Relaxed structures from a DFT study of the reaction cyclo[CH(O)CHCHCHCH]* → (Cp)* + O* on Rh(111) precovered with 9.9 O per nm²

They can include metastable forms and reference structures, such as a clean host or a free molecule. Learned potentials proposed many of the starting structures, and made any amorphous part.

A slab (O10Rh64), relaxed in rev-vdW-DF2 with the first 32 atoms held:
74
Lattice="10.7803 0 0 -5.3901 9.336 0 0 0 22.5" pbc="T T F"
Rh 0 1.556 6
Rh 2.695 1.556 6
Rh 5.39 1.556 6
Rh 8.085 1.556 6
Rh -1.347 3.89 6
Rh 1.347 3.89 6
Rh 4.043 3.89 6
Rh 6.738 3.89 6
Rh -2.695 6.224 6
Rh 0 6.224 6
Rh 2.695 6.224 6
Rh 5.39 6.224 6
Rh -4.043 8.558 6
Rh -1.348 8.558 6
Rh 1.348 8.558 6
Rh 4.043 8.558 6
Rh 1.347 0.778 8.2
Rh 4.043 0.778 8.2
Rh 6.738 0.778 8.2
Rh 9.433 0.778 8.2
Rh 0 3.112 8.2
Rh 2.695 3.112 8.2
Rh 5.39 3.112 8.2
Rh 8.085 3.112 8.2
Rh -1.347 5.446 8.2
Rh 1.347 5.446 8.2
Rh 4.043 5.446 8.2
Rh 6.738 5.446 8.2
Rh -2.695 7.78 8.2
Rh 0 7.78 8.2
Rh 2.695 7.78 8.2
Rh 5.39 7.78 8.2
Rh 5.379 4.664 10.348
Rh -4.043 7.011 10.349
Rh 2.702 0.003 10.38
Rh 1.35 2.334 10.378
Rh 4.048 2.322 10.375
Rh 6.738 2.315 10.372
Rh 9.426 2.327 10.368
Rh -2.686 4.67 10.352
Rh 0.006 4.677 10.377
Rh 2.693 4.674 10.37
Rh -1.335 7.003 10.381
Rh 1.346 7.013 10.366
Rh 4.036 7.011 10.375
Rh -5.383 9.334 10.387
Rh -0.002 9.322 10.397
Rh 2.687 9.33 10.361
Rh 6.728 3.941 12.5
Rh -2.747 6.15 12.55
Rh 5.381 6.177 12.513
Rh 5.416 1.617 12.629
Rh 8.055 1.619 12.632
Rh 4.122 3.936 12.557
Rh -1.446 3.959 12.564
Rh 2.748 6.22 12.64
Rh -4.096 8.469 12.624
Rh 4.079 8.522 12.637
Rh -0.035 1.576 12.68
Rh 2.712 1.568 12.722
Rh 1.348 3.914 12.705
Rh -0.036 6.208 12.655
Rh -1.39 8.51 12.793
Rh 1.365 8.581 12.896
O 1.312 0.702 13.831
O 9.393 0.775 13.828
O -0.167 3.208 13.824
O 2.853 3.222 13.84
O 1.37 5.476 13.849
O 4.094 0.838 13.872
O 6.739 0.977 13.924
O -2.833 7.564 13.881
O -0.051 7.678 13.94
O 2.857 7.701 13.916
